Relaxed structures: Pmmn Cu3Al(001) on I41/amd Mo2N(100)

3 cells of Cu3Al(001) on 2 of Mo2N(100), with [100] along [010]; the film is strained by +3.5% and +1.9% in the plane and −2.0% along its normal. The learned potential PET-MAD placed the film on the substrate, for up to three pairs of terminations. DFT then relaxed up to 6 Å on each side of the interface, with the rest of the substrate held and the rest of the film rigid, and the same atoms of each slab alone.

The interface (18 Al, 54 Cu, 48 Mo and 24 N atoms), relaxed in r2SCAN+rVV10:
144
Lattice="4.2552 0 0 0 15.8266 0 0 0 38.4" pbc="T T F"
N 2.127 0.152 7.1
N 4.254 5.768 7.099
N 2.127 8.066 7.1
N 4.254 13.681 7.099
Mo 2.128 5.973 7.391
Mo 4.254 7.864 7.394
Mo 2.128 13.886 7.391
Mo 4.254 15.778 7.394
Mo 2.127 2.135 7.499
Mo 0.002 3.792 7.498
Mo 2.127 10.048 7.499
Mo 0.002 11.705 7.498
Mo 2.131 7.835 9.348
Mo 2.131 15.748 9.348
Mo 4.251 6.005 9.352
Mo 4.251 13.918 9.352
Mo 0.001 1.75 9.491
N 2.127 2.045 9.484
N 0 3.882 9.483
Mo 2.13 4.178 9.487
Mo 0.001 9.664 9.491
N 2.127 9.958 9.484
N 0 11.795 9.483
Mo 2.13 12.092 9.487
N 4.249 5.954 11.5
N 2.126 7.891 11.499
N 4.249 13.867 11.5
N 2.126 15.805 11.499
Mo 0.003 0.13 11.592
Mo 2.127 2.078 11.586
Mo 0.001 3.855 11.588
Mo 2.127 5.805 11.592
Mo 0.003 8.043 11.592
Mo 2.127 9.991 11.586
Mo 0.001 11.769 11.588
Mo 2.127 13.719 11.592
Mo 0.001 1.896 13.707
N 2.129 1.961 13.693
Mo 2.128 4.044 13.68
N 4.254 3.976 13.678
Mo 0.001 6.042 13.663
Mo 2.128 7.82 13.664
Mo 0.001 9.786 13.692
N 2.129 9.891 13.69
N 0 11.864 13.674
Mo 2.128 11.972 13.688
Mo 0.001 13.933 13.676
Mo 2.128 15.717 13.663
Mo 0 0.155 15.845
Mo 2.128 5.783 15.809
N 0 5.95 15.808
N 2.128 7.888 15.807
Mo 0.001 8.045 15.817
Mo 2.128 13.7 15.821
N 0.001 13.89 15.826
N 2.128 15.802 15.806
Mo 2.128 2.076 15.857
Mo 0 3.856 15.874
Mo 2.128 9.991 15.851
Mo 0 11.788 15.862
N 2.128 1.991 17.947
N 0 3.968 17.913
Mo 2.128 4.11 17.869
Mo 0.001 6.079 17.927
Mo 2.128 7.783 17.872
Mo 0 9.747 17.922
N 2.128 9.888 17.935
N 0.001 11.867 17.908
Mo 2.128 12.012 17.87
Mo 0.001 13.955 17.934
Mo 2.128 15.713 17.882
Mo 0 1.836 17.954
Cu 2.129 6.204 19.817
Cu 2.129 14.092 19.826
Cu 2.129 1.378 20.017
Cu 2.129 9.262 19.999
Cu 0.001 7.783 20.055
Al 0.002 15.685 20.127
Cu 2.128 3.808 20.444
Cu 2.128 11.716 20.427
Al 0.002 5.188 20.647
Cu 0.002 2.446 20.713
Al 0.001 10.35 20.737
Cu 0.002 13.094 20.655
Al 2.132 7.76 21.994
Cu 2.132 15.672 21.984
Al 2.132 2.41 22.342
Cu 2.132 5.242 22.306
Cu 2.131 10.32 22.32
Al 2.132 13.141 22.296
Cu 0.004 1.096 22.829
Cu 0.005 3.832 22.802
Cu 0.005 6.513 22.826
Cu 0.004 9.005 22.848
Cu 0.005 11.744 22.814
Cu 0.005 14.437 22.801
Cu 2.132 1.116 24.368
Cu 2.132 3.835 24.372
Cu 2.132 6.499 24.371
Cu 2.132 9.045 24.363
Cu 2.133 11.731 24.369
Cu 2.132 14.422 24.355
Cu 0.005 2.498 25.031
Al 0.005 5.135 25.037
Cu 0.005 7.774 25.031
Al 0.005 10.411 25.037
Cu 0.005 13.049 25.031
Al 0.005 15.686 25.037
Al 2.133 2.497 26.526
Cu 2.132 5.135 26.532
Al 2.133 7.773 26.526
Cu 2.132 10.411 26.532
Al 2.133 13.048 26.526
Cu 2.132 15.686 26.532
Cu 0.004 1.18 27.184
Cu 0.005 3.814 27.185
Cu 0.004 6.455 27.184
Cu 0.005 9.09 27.185
Cu 0.004 11.731 27.184
Cu 0.005 14.365 27.185
Cu 2.133 1.194 28.704
Cu 2.132 3.801 28.703
Cu 2.133 6.469 28.704
Cu 2.132 9.076 28.703
Cu 2.133 11.745 28.704
Cu 2.132 14.352 28.703
Cu 0.004 2.496 29.307
Al 0.005 5.135 29.317
Cu 0.004 7.772 29.307
Al 0.005 10.411 29.317
Cu 0.004 13.047 29.307
Al 0.005 15.686 29.317
Cu 2.132 5.133 30.897
Cu 2.132 10.409 30.897
Cu 2.132 15.684 30.897
Al 2.131 2.497 30.991
Al 2.131 7.773 30.991
Al 2.131 13.048 30.991
Cu 0.003 1.169 31.407
Cu 0.003 3.824 31.407
Cu 0.003 6.445 31.407
Cu 0.003 9.099 31.407
Cu 0.003 11.721 31.407
Cu 0.003 14.375 31.407

The strained slab of Pmmn Cu3Al(001) alone (18 Al and 54 Cu atoms), relaxed in r2SCAN+rVV10:
72
Lattice="4.2552 0 0 0 15.8266 0 0 0 25.6" pbc="T T F"
Cu 2.133 1.184 7.133
Cu 2.133 3.798 7.133
Cu 2.133 6.459 7.133
Cu 2.133 9.073 7.133
Cu 2.133 11.735 7.133
Cu 2.133 14.349 7.133
Cu 0.006 2.491 7.642
Al 0.006 5.129 7.565
Cu 0.006 7.766 7.642
Al 0.006 10.404 7.565
Cu 0.006 13.042 7.642
Al 0.006 15.68 7.565
Al 2.135 2.491 9.213
Cu 2.135 5.129 9.244
Al 2.135 7.766 9.213
Cu 2.135 10.404 9.244
Al 2.135 13.042 9.213
Cu 2.135 15.68 9.244
Cu 0.007 1.165 9.853
Cu 0.007 3.817 9.853
Cu 0.007 6.441 9.853
Cu 0.007 9.092 9.853
Cu 0.007 11.716 9.853
Cu 0.007 14.368 9.853
Cu 2.135 1.169 11.374
Cu 2.135 3.813 11.374
Cu 2.135 6.445 11.374
Cu 2.135 9.088 11.374
Cu 2.135 11.72 11.374
Cu 2.135 14.364 11.374
Cu 0.008 2.491 12.048
Cu 0.008 7.767 12.048
Cu 0.008 13.043 12.048
Al 0.008 5.129 12.054
Al 0.008 10.404 12.054
Al 0.008 15.68 12.054
Al 2.136 2.491 13.543
Cu 2.135 5.129 13.549
Al 2.136 7.766 13.543
Cu 2.135 10.405 13.549
Al 2.136 13.042 13.543
Cu 2.135 15.68 13.549
Cu 0.007 1.173 14.201
Cu 0.008 3.808 14.203
Cu 0.007 6.449 14.201
Cu 0.008 9.083 14.203
Cu 0.007 11.724 14.201
Cu 0.008 14.359 14.203
Cu 2.136 1.187 15.721
Cu 2.135 3.794 15.72
Cu 2.136 6.462 15.721
Cu 2.135 9.07 15.72
Cu 2.136 11.738 15.721
Cu 2.135 14.345 15.72
Cu 0.007 2.49 16.324
Al 0.008 5.129 16.334
Cu 0.007 7.765 16.324
Al 0.008 10.404 16.334
Cu 0.007 13.041 16.324
Al 0.008 15.68 16.334
Cu 2.135 5.127 17.915
Cu 2.135 10.402 17.915
Cu 2.135 15.678 17.915
Al 2.133 2.491 18.008
Al 2.133 7.766 18.008
Al 2.133 13.042 18.008
Cu 0.006 1.163 18.424
Cu 0.005 3.817 18.425
Cu 0.006 6.439 18.424
Cu 0.005 9.093 18.425
Cu 0.006 11.714 18.424
Cu 0.005 14.368 18.425

The interface (18 Al, 54 Cu, 48 Mo and 24 N atoms), relaxed in r2SCAN+rVV10:
144
Lattice="4.2552 0 0 0 15.8266 0 0 0 38.4" pbc="T T F"
N 2.127 0.152 7.079
N 4.254 5.768 7.077
N 2.127 8.066 7.079
N 4.254 13.681 7.077
Mo 2.128 5.973 7.369
Mo 4.254 7.864 7.372
Mo 2.128 13.886 7.369
Mo 4.254 15.778 7.372
Mo 2.127 2.135 7.477
Mo 0.002 3.792 7.476
Mo 2.127 10.048 7.477
Mo 0.002 11.705 7.476
Mo 4.251 6.005 9.33
Mo 2.131 7.835 9.327
Mo 4.251 13.918 9.33
Mo 2.131 15.748 9.327
Mo 0.001 1.75 9.469
N 2.127 2.045 9.463
N 0 3.882 9.461
Mo 2.13 4.178 9.465
Mo 0.001 9.664 9.469
N 2.127 9.958 9.463
N 0 11.795 9.461
Mo 2.13 12.092 9.465
N 4.249 5.954 11.479
N 2.126 7.891 11.478
N 4.249 13.867 11.479
N 2.126 15.805 11.478
Mo 0.003 0.13 11.571
Mo 2.127 2.078 11.565
Mo 0.001 3.855 11.566
Mo 2.127 5.805 11.571
Mo 0.003 8.043 11.571
Mo 2.127 9.991 11.565
Mo 0.001 11.769 11.566
Mo 2.127 13.719 11.571
N 4.255 3.962 13.646
Mo 0 13.94 13.636
Mo 2.128 15.71 13.636
Mo 0.001 1.879 13.664
N 2.129 1.954 13.685
Mo 2.128 4.037 13.68
Mo 0.001 6.032 13.651
Mo 2.128 7.828 13.651
Mo 0.001 9.794 13.682
N 2.129 9.902 13.667
N 4.255 11.871 13.653
Mo 2.128 11.983 13.653
N 2.129 0.012 15.78
Mo 0.001 0.13 15.79
Mo 0 3.882 15.843
Mo 2.128 5.778 15.811
N 0.001 5.982 15.806
N 2.128 7.865 15.785
Mo 0.001 8.077 15.825
Mo 2.127 9.974 15.826
Mo 0.001 11.762 15.835
Mo 2.128 13.739 15.761
N 0 13.859 15.8
Mo 2.128 2.104 15.862
Mo 2.128 12.041 17.813
Mo 0.001 1.82 17.908
N 2.128 1.96 17.948
N 0 3.94 17.878
Mo 2.128 4.109 17.861
Mo 0 6.026 17.92
Mo 2.128 7.827 17.853
Mo 0 9.79 17.922
N 2.128 9.912 17.925
N 0 11.892 17.867
Mo 0 13.972 17.906
Mo 2.128 15.642 17.859
Cu 2.127 14.094 19.829
Al 2.128 6.25 19.909
Al 2.127 1.391 19.967
Cu 4.255 7.793 20.017
Cu 4.255 15.694 19.991
Cu 2.126 9.195 20.058
Cu 2.128 3.827 20.439
Al 2.125 11.691 20.423
Cu 0 5.16 20.64
Cu 4.254 13.131 20.648
Cu 0 2.451 20.655
Cu 4.254 10.316 20.682
Cu 2.13 7.746 22.04
Cu 2.131 15.643 21.971
Cu 2.13 2.392 22.284
Cu 2.129 5.222 22.303
Cu 2.13 10.303 22.31
Cu 2.13 13.135 22.289
Cu 0.002 1.093 22.768
Al 0.002 3.799 22.785
Cu 0.002 6.493 22.77
Al 0.002 9.007 22.805
Cu 0.002 11.726 22.754
Al 0.002 14.419 22.796
Al 2.13 1.112 24.346
Cu 2.13 3.802 24.355
Al 2.13 6.49 24.369
Cu 2.13 9.041 24.367
Al 2.13 11.718 24.364
Cu 2.13 14.389 24.369
Cu 0.003 2.483 25.023
Cu 0.002 5.122 25.023
Cu 0.003 7.758 25.023
Cu 0.002 10.398 25.023
Cu 0.003 13.034 25.023
Cu 0.002 15.673 25.023
Cu 2.13 2.484 26.497
Cu 2.13 5.121 26.498
Cu 2.13 7.76 26.497
Cu 2.13 10.396 26.498
Cu 2.13 13.035 26.497
Cu 2.13 15.672 26.498
Al 0.002 3.803 27.146
Al 0.002 9.078 27.146
Al 0.002 14.354 27.146
Cu 0.003 1.163 27.155
Cu 0.003 6.439 27.155
Cu 0.003 11.714 27.155
Al 2.13 1.165 28.684
Cu 2.129 3.802 28.693
Al 2.13 6.441 28.684
Cu 2.129 9.077 28.693
Al 2.13 11.716 28.684
Cu 2.129 14.353 28.693
Cu 0.003 2.487 29.288
Cu 0.001 5.117 29.288
Cu 0.003 7.762 29.288
Cu 0.001 10.392 29.288
Cu 0.003 13.038 29.288
Cu 0.001 15.668 29.288
Cu 2.133 2.481 30.882
Cu 2.133 5.12 30.883
Cu 2.133 7.757 30.882
Cu 2.133 10.395 30.883
Cu 2.133 13.032 30.882
Cu 2.133 15.671 30.883
Cu 0.007 1.163 31.369
Al 0.004 3.801 31.43
Cu 0.007 6.439 31.369
Al 0.004 9.077 31.43
Cu 0.007 11.714 31.369
Al 0.004 14.352 31.43

The strained slab of Pmmn Cu3Al(001) alone (18 Al and 54 Cu atoms), relaxed in r2SCAN+rVV10:
72
Lattice="4.2552 0 0 0 15.8266 0 0 0 25.6" pbc="T T F"
Al 2.129 1.175 7.074
Al 2.129 6.451 7.074
Al 2.129 11.726 7.074
Cu 2.129 3.813 7.169
Cu 2.129 9.089 7.169
Cu 2.129 14.364 7.169
Cu 0.001 2.477 7.657
Cu 0.001 5.149 7.657
Cu 0.001 7.752 7.657
Cu 0.001 10.425 7.657
Cu 0.001 13.028 7.657
Cu 0.001 15.7 7.657
Cu 2.129 2.485 9.227
Cu 2.129 5.141 9.227
Cu 2.129 7.761 9.227
Cu 2.129 10.417 9.227
Cu 2.129 13.036 9.227
Cu 2.129 15.692 9.227
Al 0.001 3.813 9.842
Al 0.001 9.089 9.842
Al 0.001 14.364 9.842
Cu 0.001 1.175 9.856
Cu 0.001 6.451 9.856
Cu 0.001 11.726 9.856
Al 2.129 1.176 11.394
Cu 2.129 3.814 11.379
Al 2.129 6.451 11.394
Cu 2.129 9.089 11.379
Al 2.129 11.727 11.394
Cu 2.129 14.365 11.379
Cu 0.002 2.494 12.061
Cu 0.001 5.133 12.061
Cu 0.002 7.77 12.061
Cu 0.001 10.409 12.061
Cu 0.002 13.045 12.061
Cu 0.001 15.684 12.061
Cu 2.129 2.495 13.536
Cu 2.129 5.132 13.536
Cu 2.129 7.771 13.536
Cu 2.129 10.408 13.536
Cu 2.129 13.046 13.536
Cu 2.129 15.683 13.536
Cu 0.002 1.175 14.194
Al 0.001 3.814 14.184
Cu 0.002 6.45 14.194
Al 0.001 9.089 14.184
Cu 0.002 11.726 14.194
Al 0.001 14.365 14.184
Al 2.129 1.176 15.723
Cu 2.128 3.813 15.732
Al 2.129 6.452 15.723
Cu 2.128 9.088 15.732
Al 2.129 11.727 15.723
Cu 2.128 14.364 15.732
Cu 0.002 2.498 16.327
Cu 0 5.128 16.327
Cu 0.002 7.774 16.327
Cu 0 10.403 16.327
Cu 0.002 13.049 16.327
Cu 0 15.679 16.327
Cu 2.132 2.492 17.92
Cu 2.132 5.131 17.921
Cu 2.132 7.768 17.92
Cu 2.132 10.406 17.921
Cu 2.132 13.043 17.92
Cu 2.132 15.682 17.921
Cu 0.006 1.175 18.407
Cu 0.006 6.45 18.407
Cu 0.006 11.726 18.407
Al 0.004 3.812 18.468
Al 0.004 9.088 18.468
Al 0.004 14.363 18.468
